Relaxed structures from a DFT study of an O vacancy near the interface of Hf0.5Zr0.5O2/SiO2 on Si(001)

They can include metastable forms and reference structures, such as a clean host or a free molecule. Learned potentials proposed many of the starting structures, and made any amorphous part.

A periodic cell (H4Hf17O129Si122Zr16, charge +1, net moment 1 μB), relaxed in r2SCAN:
288
Lattice="10.8885 0 0 0 10.8885 0 1.0861 -0.355 38.0228" pbc="T T T"
O 2.824 2.687 0.133
O 8.296 8.075 0.188
Si 3.994 3.821 0.316
Si 9.432 9.24 0.297
Si 1.569 1.682 0.427
Si 1.935 6.964 0.437
Si 4.015 9.261 0.364
Si 7.189 6.926 0.515
Si 7.477 1.765 0.576
Si 9.155 3.532 0.605
Si 0.207 8.114 1.58
Si 2.799 10.862 1.587
Si 8.446 -0.012 1.729
Si 5.644 2.742 1.665
Si 5.585 8.14 1.723
Si 8.296 5.34 1.809
Si 3.021 5.428 1.777
Si 0.08 2.726 1.854
Si 4.243 1.315 2.963
Si 9.758 6.751 3.022
Si 1.511 9.492 3.017
Si 6.988 9.528 3.038
Si 1.535 4.113 3.089
Si 9.761 1.26 3.201
Si 6.907 4.062 3.169
Si 4.339 6.766 3.163
Si 5.604 -0.013 4.389
Si 2.907 2.685 4.375
Si 8.369 8.13 4.372
Si 2.899 8.154 4.404
Si 8.332 2.671 4.452
Si 0.196 5.451 4.46
Si 0.237 10.805 4.503
Si 5.642 5.427 4.558
Si 1.588 1.337 5.803
Si 6.961 1.326 5.787
Si 4.232 4.037 5.803
Si 9.714 4.057 5.792
Si 1.552 6.81 5.796
Si 7.044 6.803 5.826
Si 4.267 9.511 5.78
Si 9.71 9.463 5.797
Si 8.346 -0.034 7.122
Si 5.622 2.697 7.146
Si 11.09 2.699 7.146
Si 2.898 5.435 7.142
Si 2.937 -0.011 7.175
Si 8.383 5.421 7.182
Si 11.076 8.13 7.17
Si 5.648 8.162 7.154
Si 9.703 1.332 8.486
Si 4.302 1.352 8.538
Si 1.55 4.087 8.506
Si 6.985 4.053 8.508
Si 4.28 6.777 8.502
Si 1.553 9.499 8.509
Si 7.015 9.52 8.518
Si 9.734 6.782 8.554
Si 11.046 -0.044 9.841
Si 5.686 0.003 9.884
Si 8.339 2.683 9.863
Si 2.947 2.761 9.852
Si 5.64 5.421 9.873
Si 11.092 5.421 9.902
Si 2.939 8.154 9.865
Si 8.36 8.156 9.893
Si 1.554 1.356 11.087
Si 9.675 4.062 11.209
Si 1.579 6.801 11.235
Si 6.98 6.795 11.235
Si 4.343 9.513 11.209
Si 7.022 1.339 11.302
Si 4.311 4.084 11.288
Si 9.699 9.518 11.283
Si 2.96 0.065 12.418
Si 11.057 2.638 12.447
Si 8.335 5.445 12.589
Si 2.964 5.5 12.62
Si 5.675 8.166 12.644
Si 11.108 8.161 12.596
Si 8.328 -0.052 12.714
Si 5.676 2.713 12.673
Si 1.528 4.025 13.722
Si 1.664 9.594 13.773
Si 4.279 1.294 13.942
Si 9.785 1.312 13.949
Si 9.73 6.803 13.944
Si 7.01 4.109 14.047
Si 4.251 6.906 14.065
Si 6.998 9.469 14.168
Si 2.631 2.508 15.076
Si 10.943 5.176 15.081
Si 0.563 0.182 15.191
Si 8.735 2.968 15.201
Si 3.281 8.762 15.242
Si 5.853 5.763 15.328
Si 5.094 10.388 15.258
Si 8.242 7.84 15.471
O 1.573 1.39 15.639
O 9.852 4.081 15.703
O 7.067 6.755 15.793
H 0.851 5.808 16.157
O 3.082 3.331 16.409
O 8.187 2.203 16.54
O 11.211 10.255 16.602
H 5.369 -0.066 16.659
O 5.107 5.423 16.741
O 2.502 8.649 16.718
O 8.917 8.111 16.959
Si 1.298 9.363 17.561
O 6.511 3.605 17.929
Si 7.881 2.751 18.026
Si 2.612 3.387 17.952
O 10.036 5.928 17.988
O 1.089 3.987 18.074
Si 5.319 4.675 18.143
Si 9.795 7.519 18.195
O 11.235 8.251 18.254
O 9.251 3.487 18.537
O 2.69 1.901 18.567
Si 10.527 4.515 18.63
O 3.841 4.208 18.657
O 1.98 10.258 18.732
O 7.463 1.542 18.988
O 5.925 5.616 19.323
Si 2.083 0.774 19.529
O 9.017 7.754 19.637
O 0.585 1.297 19.908
O 6.677 10.12 19.995
O 10.773 4.79 20.206
Si 7.55 0.589 20.266
O 9.141 0.285 20.467
Si 6.392 5.243 20.825
O 2.95 0.625 20.888
Si 10.407 1.062 21.069
O 7.853 4.621 21.105
Si 9.232 8.04 21.22
Hf 6.024 8.843 21.315
O 5.326 4.188 21.488
O 6.373 6.714 21.537
O 10.416 9.002 21.559
O 7.099 1.269 21.656
O 3.306 5.792 21.728
Zr 9.764 4.518 21.808
O 10.055 2.451 21.909
O 4.176 8.281 21.97
O 7.887 8.624 22.044
O 9.383 6.651 22.109
O 2.878 3.188 22.206
Si 3.934 4.394 22.246
O 1.578 7.708 22.201
O 11.059 0.327 22.368
Si 3.049 7.213 22.431
O 5.437 10.321 22.588
Hf 3.168 1.086 22.786
Zr 0.711 9.266 23.138
O 11.336 4.838 23.176
O 2.603 10.014 23.314
Zr 7.615 6.673 23.352
Hf 6.609 0.912 23.534
O 4.923 1.994 23.59
O 1.626 1.86 23.782
O 3.883 4.61 23.915
O 6.489 5.05 23.878
Hf 10.465 1.598 23.964
O 8.441 2.019 24.034
O 8.892 4.918 23.974
O 3.369 7.223 24.107
O 5.908 7.649 24.108
Zr 4.473 9.235 24.144
Hf 1.876 3.87 24.213
O 11.508 7.878 24.723
O 10.654 -0.197 24.798
Zr 10.471 6.068 24.768
O 8.763 7.507 24.822
O 6.287 10.207 24.895
Hf 5.062 5.972 25.043
O 3.745 0.384 25.097
Zr 7.562 3.667 25.069
O 11.016 3.126 25.307
O 1.426 5.519 25.514
O 6.609 1.73 25.572
Zr 4.561 2.277 25.746
O 2.722 3.07 25.976
O 5.624 4.075 26.012
Hf 2.18 7.367 26.066
O 3.736 8.814 26.077
O 6.743 6.328 26.372
O 3.8 6.09 26.593
O 8.672 9.8 26.578
Zr 6.895 -0.153 26.748
O 9.819 6.047 26.663
Hf 8.352 7.624 26.81
Hf 10.572 10.501 26.837
O 1.478 0.852 26.932
O 1.291 9.176 26.922
Zr 3.053 10.54 26.922
O 8.028 3.793 26.986
O 9.956 1.524 27.133
Hf 0.948 2.792 27.202
O 4.73 0.964 27.399
O 6.537 8.87 27.546
Zr 6.524 4.979 27.947
O 1.916 6.938 28.118
O 9.984 7.968 28.12
O 7.296 1.188 28.254
O 10.415 3.971 28.284
O 2.245 3.851 28.422
Hf 8.903 2.557 28.472
O 4.908 3.742 28.551
Zr 3.378 5.551 28.601
O 8.048 6.226 28.614
Hf 9.977 5.911 28.833
O 5.251 6.478 28.916
O 2.764 9.794 28.919
O 10.632 10.383 28.958
Zr 0.839 8.558 29.061
Zr 5.625 1.958 29.258
Hf 5.836 8.411 29.337
O 0.944 1.917 29.489
O 7.309 3.507 29.489
O 5.402 10.489 29.742
O 3.729 1.563 29.954
O 11.092 6.972 30.223
Hf 2.368 3.051 30.297
O 9.275 1.914 30.369
O 7.414 8.288 30.384
O 2.906 5.201 30.516
Hf 3.572 10.469 30.531
Zr 10.899 0.526 30.683
O 9.55 4.721 30.825
O 4.322 8.412 30.778
O 0.971 9.381 31.003
O 5.842 2.543 31.336
Zr 7.928 3.267 31.502
O 2.033 0.827 31.72
O 1.06 3.713 31.765
Si 10.58 4.534 32.045
Si 7.732 8.44 31.956
O 3.519 3.426 32.169
O 7.008 4.953 32.177
O 9.178 7.88 32.27
Hf 11.172 7.895 32.251
O 9.864 0.09 32.383
O 7.437 9.964 32.381
O 2.432 7.266 32.498
Si 4.848 2.645 32.625
Hf 4.209 8.004 32.644
O 7.791 1.71 32.71
Zr 2.513 5.209 32.669
O 11.23 5.844 32.733
O 6.482 7.598 32.717
O 3.381 9.833 32.797
Si 8.384 0.248 33.017
O 4.309 1.16 33.019
Si 2.834 0.463 33.104
O 9.741 3.601 33.125
O 4.706 6.046 33.204
Si 6.369 5.967 33.217
O 5.419 3.366 33.972
O 11.223 8.661 34.075
O 1.978 0.677 34.418
O 8.204 0.058 34.631
O 2.322 5.128 34.614
O 7.182 5.908 34.605
Si 9.938 3.391 34.789
O 11.444 2.75 35.088
O 8.71 2.51 35.307
O 9.622 4.889 35.325
O 9.239 7.46 35.333
O 3.434 2.534 35.405
Si 1.927 1.88 35.527
Si 5.066 2.8 35.487
Si 10.732 8.121 35.51
O 6.139 1.558 35.604
Si 8.485 6.051 35.58
Si 7.752 1.233 35.652
Si 1.583 5.507 36.018
O 11.764 6.957 35.962
O 5.394 3.8 36.726
O 10.785 9.226 36.718
O 1.836 1.219 36.994
O 8.121 0.778 37.14
O 7.876 5.941 37.07
O 2.687 5.618 37.197
H 5.748 9.476 37.17
H 10.721 3.603 37.286
O 4.027 7.762 37.852

A periodic cell (H4Hf17O129Si122Zr16, charge +1, net moment 1 μB), relaxed in r2SCAN:
288
Lattice="10.8885 0 0 0 10.8885 0 1.0861 -0.355 38.0228" pbc="T T T"
O 2.847 2.697 0.137
O 8.302 8.087 0.192
Si 4.018 3.829 0.313
Si 9.444 9.244 0.297
Si 1.584 1.703 0.428
Si 4.038 9.293 0.396
Si 7.192 6.942 0.522
Si 1.945 6.979 0.467
Si 7.5 1.78 0.584
Si 9.173 3.555 0.616
Si 2.807 -0.001 1.603
Si 0.212 8.127 1.596
Si 8.463 -0.003 1.733
Si 5.662 2.753 1.67
Si 5.602 8.159 1.742
Si 3.025 5.42 1.777
Si 8.3 5.357 1.816
Si 0.093 2.737 1.862
Si 4.255 1.335 2.975
Si 9.761 6.764 3.034
Si 1.518 9.51 3.027
Si 1.543 4.119 3.103
Si 7.005 9.545 3.052
Si 9.772 1.272 3.208
Si 6.915 4.077 3.177
Si 4.338 6.778 3.161
Si 5.614 0.001 4.397
Si 2.918 2.697 4.39
Si 8.378 8.144 4.387
Si 2.903 8.167 4.411
Si 8.34 2.683 4.458
Si 0.203 5.463 4.468
Si 0.244 10.819 4.515
Si 5.642 5.441 4.56
Si 1.597 1.348 5.814
Si 6.97 1.339 5.795
Si 4.24 4.051 5.815
Si 9.722 4.067 5.799
Si 1.559 6.822 5.804
Si 7.047 6.814 5.832
Si 4.276 9.522 5.786
Si 9.719 9.476 5.809
Si 8.352 -0.022 7.131
Si 2.944 -0.003 7.184
Si 0.207 2.709 7.155
Si 5.63 2.709 7.155
Si 2.904 5.448 7.151
Si 8.387 5.431 7.187
Si 11.083 8.141 7.18
Si 5.653 8.172 7.161
Si 9.709 1.342 8.495
Si 4.309 1.362 8.545
Si 1.556 4.098 8.514
Si 6.991 4.064 8.517
Si 4.286 6.788 8.511
Si 1.56 9.509 8.519
Si 7.021 9.531 8.526
Si 9.739 6.791 8.56
Si 11.051 -0.035 9.85
Si 5.691 0.012 9.891
Si 8.344 2.692 9.871
Si 2.952 2.77 9.859
Si 5.645 5.431 9.881
Si 11.096 5.43 9.908
Si 2.945 8.163 9.875
Si 8.364 8.165 9.9
Si 1.559 1.366 11.094
Si 9.68 4.071 11.216
Si 1.583 6.809 11.242
Si 6.985 6.804 11.243
Si 4.348 9.522 11.217
Si 7.026 1.347 11.31
Si 4.315 4.092 11.295
Si 9.703 9.526 11.291
Si 2.965 0.074 12.425
Si 11.061 2.645 12.454
Si 2.967 5.506 12.627
Si 8.339 5.454 12.595
Si 11.111 8.168 12.603
Si 8.331 -0.045 12.722
Si 5.679 2.72 12.681
Si 5.679 8.173 12.651
Si 1.531 4.032 13.73
Si 1.668 9.601 13.778
Si 4.282 1.301 13.951
Si 9.788 1.319 13.956
Si 9.733 6.81 13.952
Si 7.014 4.117 14.052
Si 4.255 6.912 14.07
Si 7.001 9.476 14.176
Si 2.632 2.513 15.083
Si 10.946 5.182 15.089
Si 0.565 0.187 15.196
Si 8.737 2.974 15.207
Si 3.283 8.767 15.247
Si 5.856 5.767 15.333
Si 5.096 10.394 15.266
Si 8.243 7.846 15.478
O 1.575 1.394 15.645
O 9.854 4.086 15.71
O 7.067 6.761 15.799
H 0.853 5.814 16.166
O 3.081 3.334 16.417
O 8.183 2.209 16.544
O 11.211 10.255 16.604
H 5.37 -0.06 16.668
O 5.111 5.419 16.744
O 2.5 8.647 16.72
O 8.918 8.116 16.966
Si 1.298 9.364 17.564
O 6.495 3.589 17.942
Si 7.874 2.748 18.032
Si 2.607 3.391 17.96
O 10.034 5.93 17.991
O 1.081 3.986 18.076
Si 5.315 4.673 18.148
Si 9.794 7.521 18.201
O 11.234 8.254 18.26
O 9.242 3.492 18.541
O 2.688 1.907 18.576
Si 10.521 4.516 18.634
O 3.833 4.218 18.662
O 1.984 10.26 18.73
O 7.469 1.532 18.991
O 5.928 5.613 19.324
Si 2.082 0.773 19.532
O 9.014 7.753 19.642
O 0.581 1.289 19.909
O 6.673 10.114 20
O 10.769 4.788 20.209
Si 7.548 0.581 20.272
O 9.138 0.274 20.473
Si 6.39 5.238 20.827
O 2.948 0.619 20.89
Si 10.404 1.054 21.071
O 7.85 4.615 21.108
Si 9.229 8.034 21.225
Hf 6.021 8.837 21.321
O 5.322 4.183 21.486
O 6.371 6.709 21.539
O 10.414 8.996 21.564
O 7.096 1.26 21.662
O 3.301 5.786 21.725
Zr 9.762 4.51 21.813
O 10.052 2.443 21.91
O 4.171 8.274 21.969
O 7.885 8.618 22.049
O 9.38 6.645 22.112
O 2.876 3.18 22.206
Si 3.93 4.389 22.244
O 1.574 7.701 22.204
O 11.059 0.319 22.369
Si 3.045 7.207 22.431
O 5.433 10.313 22.594
Hf 3.166 1.077 22.789
Zr 0.709 9.259 23.142
O 11.334 4.83 23.178
O 2.601 10.007 23.317
Zr 7.614 6.666 23.355
Hf 6.607 0.901 23.542
O 4.92 1.982 23.599
O 1.624 1.851 23.782
O 3.88 4.606 23.911
O 6.489 5.041 23.878
Hf 10.462 1.588 23.965
O 8.439 2.009 24.036
O 8.89 4.908 23.975
O 3.365 7.217 24.107
O 5.905 7.641 24.109
Hf 1.876 3.861 24.212
Zr 4.469 9.227 24.151
O 11.503 7.87 24.727
O 10.651 -0.208 24.798
Zr 10.466 6.058 24.773
O 8.758 7.497 24.829
O 6.285 10.194 24.903
Hf 5.062 5.963 25.04
O 3.744 0.368 25.109
Zr 7.558 3.655 25.072
O 11.012 3.115 25.305
O 1.422 5.508 25.515
O 6.608 1.718 25.577
Zr 4.56 2.261 25.754
O 2.721 3.057 25.971
O 5.62 4.065 26.009
Hf 2.176 7.357 26.064
O 3.736 8.799 26.083
O 6.736 6.318 26.378
O 3.795 6.076 26.586
O 8.667 9.787 26.582
O 9.812 6.032 26.666
Zr 6.886 -0.174 26.76
Hf 8.345 7.615 26.818
Hf 10.568 10.486 26.837
O 1.481 0.834 26.933
O 1.293 9.164 26.929
Zr 3.055 10.522 26.938
O 8.023 3.782 26.989
O 9.956 1.51 27.132
Hf 0.944 2.774 27.197
O 4.734 0.945 27.405
O 6.538 8.857 27.574
Zr 6.522 4.966 27.951
O 1.91 6.917 28.114
O 9.983 7.955 28.118
O 7.3 1.173 28.257
O 10.414 3.958 28.284
O 2.246 3.825 28.412
Hf 8.902 2.545 28.474
O 4.909 3.722 28.545
Zr 3.377 5.529 28.576
O 8.045 6.213 28.62
Hf 9.975 5.899 28.831
O 5.235 6.468 28.923
O 2.783 9.756 28.937
O 10.631 10.367 28.955
Zr 0.84 8.545 29.059
Zr 5.627 1.935 29.263
Hf 5.82 8.397 29.369
O 0.937 1.899 29.472
O 7.308 3.495 29.491
O 5.402 10.483 29.749
O 3.73 1.539 29.953
O 11.088 6.962 30.221
Hf 2.366 3.016 30.282
O 9.275 1.905 30.37
O 7.399 8.268 30.413
O 2.909 5.176 30.495
Hf 3.577 10.444 30.559
Zr 10.895 0.514 30.68
O 9.548 4.708 30.828
O 4.363 8.436 30.871
O 0.965 9.373 30.999
O 5.846 2.528 31.337
Zr 7.927 3.265 31.504
O 2.021 0.832 31.71
O 1.058 3.704 31.744
Si 10.58 4.527 32.046
Si 7.722 8.437 31.982
O 3.516 3.403 32.157
O 7.024 4.96 32.172
Hf 11.162 7.89 32.241
O 9.172 7.872 32.278
O 9.871 0.086 32.383
O 7.444 9.967 32.397
O 2.424 7.251 32.468
Si 4.848 2.629 32.622
Zr 2.512 5.192 32.596
O 7.804 1.715 32.722
O 11.242 5.838 32.717
Hf 4.181 8 32.746
O 6.485 7.604 32.766
O 3.321 9.835 32.83
Si 8.396 0.251 33.026
O 4.3 1.145 33.013
Si 2.808 0.477 33.109
O 9.761 3.613 33.148
O 4.711 6.023 33.174
Si 6.373 5.963 33.217
O 5.433 3.359 33.958
O 11.209 8.677 34.062
O 1.948 0.754 34.41
O 8.234 0.068 34.642
O 2.376 5.131 34.574
O 7.175 5.884 34.614
Si 9.973 3.438 34.816
O 11.496 2.863 35.141
O 8.77 2.514 35.327
O 9.203 7.491 35.334
O 3.471 2.547 35.411
O 9.624 4.921 35.354
Si 1.948 1.942 35.537
Si 5.098 2.813 35.484
Si 10.702 8.134 35.489
O 6.183 1.584 35.609
Si 8.476 6.064 35.589
Si 7.794 1.249 35.659
Si 2.272 6.289 35.686
O 11.685 6.899 35.894
O 5.416 3.818 36.725
O 10.803 9.216 36.715
O 1.854 1.254 36.995
O 8.149 0.787 37.15
O 2.696 5.73 37.142
O 7.861 5.968 37.08
H 5.757 9.494 37.188
H 10.727 3.617 37.299
O 4.047 7.787 37.917

A periodic cell (H4Hf17O129Si122Zr16, charge +2), relaxed in r2SCAN:
288
Lattice="10.8885 0 0 0 10.8885 0 1.0861 -0.355 38.0228" pbc="T T T"
O 2.852 2.564 0.14
O 8.262 8.066 0.123
Si 3.76 8.967 0.223
Si 9.37 9.257 0.325
Si 3.954 3.758 0.354
Si 1.565 6.744 0.398
Si 1.596 1.564 0.461
Si 7.217 6.864 0.489
Si 7.465 1.762 0.644
Si 9.155 3.468 0.691
Si 2.756 10.685 1.545
Si 5.466 8.004 1.591
Si 0.082 8.074 1.634
Si 5.591 2.683 1.694
Si 2.837 5.316 1.722
Si 8.268 5.291 1.84
Si 8.346 10.821 1.77
Si 0.072 2.597 1.877
Si 4.19 1.194 2.933
Si 1.447 9.414 3.034
Si 6.859 9.417 2.983
Si 1.464 4.002 3.122
Si 4.216 6.669 3.076
Si 9.677 6.699 3.078
Si 9.701 1.176 3.225
Si 6.853 4.007 3.181
Si 2.853 2.57 4.369
Si 2.842 8.07 4.39
Si 8.252 8.062 4.374
Si 5.537 10.78 4.378
Si 8.281 2.61 4.459
Si 0.135 5.373 4.474
Si 5.534 5.363 4.52
Si 0.172 10.724 4.522
Si 6.903 1.244 5.769
Si 1.524 1.258 5.813
Si 4.169 3.947 5.787
Si 9.65 3.991 5.807
Si 1.5 6.732 5.795
Si 6.938 6.73 5.817
Si 4.199 9.432 5.777
Si 9.627 9.385 5.793
Si 5.569 2.621 7.132
Si 2.845 5.354 7.136
Si 8.287 10.791 7.121
Si 11.034 2.635 7.152
Si 8.304 5.359 7.173
Si 5.578 8.097 7.16
Si 11.01 8.056 7.158
Si 2.876 10.802 7.177
Si 4.247 1.285 8.531
Si 9.645 1.268 8.485
Si 1.495 4.023 8.51
Si 6.924 3.982 8.502
Si 4.219 6.706 8.501
Si 9.668 6.715 8.545
Si 1.488 9.429 8.503
Si 6.956 9.457 8.518
Si 2.899 2.7 9.85
Si 10.994 10.783 9.837
Si 5.634 -0.054 9.883
Si 8.287 2.626 9.86
Si 5.588 5.359 9.868
Si 11.036 5.364 9.897
Si 2.882 8.091 9.859
Si 8.308 8.099 9.891
Si 1.505 1.296 11.082
Si 9.625 4.005 11.207
Si 1.526 6.747 11.233
Si 6.93 6.736 11.23
Si 4.29 9.453 11.202
Si 6.973 1.285 11.3
Si 4.263 4.028 11.285
Si 9.65 9.464 11.28
Si 2.915 0.011 12.414
Si 11.015 2.585 12.441
Si 8.29 5.396 12.586
Si 2.923 5.453 12.614
Si 5.63 8.114 12.637
Si 11.066 8.117 12.594
Si 8.288 -0.099 12.712
Si 5.636 2.665 12.671
Si 1.49 3.977 13.709
Si 1.62 9.55 13.78
Si 4.238 1.245 13.932
Si 9.746 1.266 13.949
Si 9.69 6.759 13.935
Si 6.968 4.064 14.049
Si 4.21 6.861 14.063
Si 6.96 9.421 14.16
Si 2.603 2.473 15.068
Si 10.911 5.137 15.066
Si 0.532 0.152 15.197
Si 8.705 2.931 15.195
Si 3.248 8.723 15.241
Si 5.06 10.344 15.249
Si 5.822 5.728 15.326
Si 8.214 7.802 15.468
O 1.54 1.364 15.638
O 9.82 4.046 15.695
O 7.041 6.715 15.788
H 0.825 5.772 16.137
O 3.074 3.308 16.389
O 8.174 2.177 16.548
H 5.335 -0.107 16.649
O 11.192 10.236 16.616
O 5.082 5.408 16.747
O 2.486 8.631 16.728
O 8.895 8.079 16.956
Si 1.285 9.347 17.57
Si 2.618 3.366 17.936
O 6.529 3.621 17.932
Si 7.887 2.749 18.025
O 10.03 5.91 17.985
O 1.096 3.97 18.067
Si 5.317 4.667 18.147
Si 9.785 7.501 18.189
O 11.222 8.233 18.259
O 2.697 1.874 18.539
O 9.265 3.469 18.54
Si 10.537 4.501 18.619
O 3.845 4.177 18.656
O 1.963 10.239 18.75
O 7.46 1.553 18.999
O 5.914 5.614 19.332
Si 2.088 0.767 19.519
O 9.021 7.744 19.644
O 0.602 1.318 19.91
O 6.702 10.133 20.005
O 10.791 4.788 20.196
Si 7.57 0.604 20.272
O 9.16 0.304 20.474
Si 6.407 5.255 20.826
O 2.959 0.639 20.883
Si 10.426 1.084 21.07
O 7.875 4.649 21.113
Si 9.259 8.051 21.217
Hf 6.051 8.854 21.315
O 5.359 4.197 21.512
O 6.388 6.726 21.541
O 10.441 9.02 21.553
O 7.127 1.29 21.664
Zr 9.79 4.539 21.799
O 3.342 5.809 21.756
O 10.078 2.471 21.917
O 4.202 8.305 21.993
O 7.913 8.63 22.046
O 9.42 6.67 22.122
O 2.9 3.215 22.219
O 1.607 7.726 22.213
Si 3.969 4.409 22.267
O 11.084 0.352 22.372
Si 3.077 7.233 22.446
O 5.479 10.335 22.594
Hf 3.186 1.112 22.773
Zr 0.739 9.294 23.129
O 11.359 4.861 23.182
Zr 7.639 6.691 23.346
O 2.631 10.043 23.321
Hf 6.639 0.936 23.534
O 4.951 2.015 23.58
O 1.657 1.889 23.795
O 3.919 4.615 23.943
O 6.511 5.073 23.905
Hf 10.497 1.634 23.962
O 8.473 2.047 24.048
O 8.917 4.947 23.986
O 3.394 7.24 24.124
O 5.935 7.669 24.116
Zr 4.505 9.259 24.142
Hf 1.898 3.901 24.22
O 11.533 7.918 24.727
O 10.693 -0.158 24.805
Zr 10.499 6.106 24.757
O 8.784 7.542 24.817
O 6.309 10.238 24.913
O 3.775 0.425 25.102
Zr 7.594 3.698 25.075
Hf 5.09 6.004 25.064
O 11.052 3.157 25.323
O 1.451 5.558 25.514
O 6.631 1.771 25.573
Zr 4.586 2.325 25.717
O 2.75 3.115 26.002
O 5.653 4.114 26.059
Hf 2.205 7.407 26.06
O 3.768 8.848 26.076
O 6.763 6.387 26.396
O 3.828 6.13 26.625
O 8.703 9.86 26.568
O 9.852 6.103 26.664
Zr 6.924 -0.103 26.751
Hf 8.383 7.684 26.798
Hf 10.608 10.543 26.829
O 1.332 9.227 26.916
Zr 3.096 10.588 26.911
O 1.516 0.899 26.963
O 8.065 3.857 26.989
O 10.001 1.567 27.146
Hf 1 2.846 27.215
O 4.757 1.033 27.406
O 6.594 8.925 27.581
Zr 6.554 5.042 27.963
O 1.919 6.971 28.117
O 10.031 8.044 28.093
O 7.323 1.243 28.263
O 10.452 4.035 28.302
Hf 8.936 2.616 28.445
O 2.287 3.938 28.457
O 4.931 3.827 28.629
Zr 3.419 5.635 28.623
O 8.097 6.288 28.634
Hf 10.031 5.995 28.805
O 5.295 6.548 28.941
O 2.851 9.791 28.897
Zr 0.902 8.624 29.041
O 10.692 10.438 28.971
Zr 5.648 2.008 29.257
Hf 5.907 8.471 29.378
O 1.02 2.001 29.5
O 7.348 3.568 29.482
O 5.433 10.524 29.769
O 3.768 1.6 29.974
O 11.116 7.084 30.23
O 9.336 1.99 30.349
Hf 2.441 3.124 30.314
O 7.465 8.398 30.47
Hf 3.591 10.488 30.534
O 2.918 5.318 30.578
Zr 10.968 0.615 30.655
O 4.403 8.429 30.842
O 9.606 4.768 30.905
O 1.143 9.457 30.984
O 5.913 2.573 31.353
Zr 7.98 3.355 31.453
O 2.105 0.896 31.743
O 1.139 3.787 31.809
Si 7.837 8.55 32.027
Si 10.67 4.628 32.095
O 7.022 5.027 32.12
O 3.616 3.527 32.179
Hf 11.279 8.02 32.234
O 9.293 7.992 32.288
O 9.965 0.181 32.351
O 7.544 10.062 32.509
Si 4.93 2.719 32.643
O 7.931 1.848 32.731
Zr 2.594 5.285 32.682
O 11.329 5.977 32.695
O 2.553 7.338 32.651
Hf 4.343 8.081 32.718
O 6.633 7.67 32.831
O 3.496 9.904 32.798
Si 8.52 0.383 33.035
Si 2.923 0.522 33.108
O 4.377 1.252 33.065
O 9.91 3.779 33.294
Si 6.529 6.018 33.25
O 4.862 6.133 33.366
O 5.481 3.451 33.999
O 11.239 8.949 34.019
O 2.07 0.666 34.433
O 7.586 5.814 34.496
O 2.051 5.046 34.633
O 8.478 0.296 34.661
Si 10.199 3.457 34.888
O 11.617 2.736 35.212
O 9.375 7.572 35.295
O 3.549 2.504 35.443
O 8.848 2.8 35.44
Si 5.163 2.848 35.507
O 10.308 5.072 35.518
Si 10.8 8.398 35.452
O 6.318 1.685 35.594
Si 2.074 1.816 35.583
Si 8.751 6.134 35.575
Si 7.934 1.428 35.681
Si 1.212 5.674 35.832
O 11.893 7.239 35.783
O 5.391 3.821 36.786
O 10.771 9.351 36.764
O 1.918 1.098 37.005
O 8.102 5.83 36.995
H 5.409 9.149 36.971
O 8.255 0.875 37.137
H 10.658 3.438 37.334
O 1.866 5.396 37.277
O 3.735 7.457 37.745
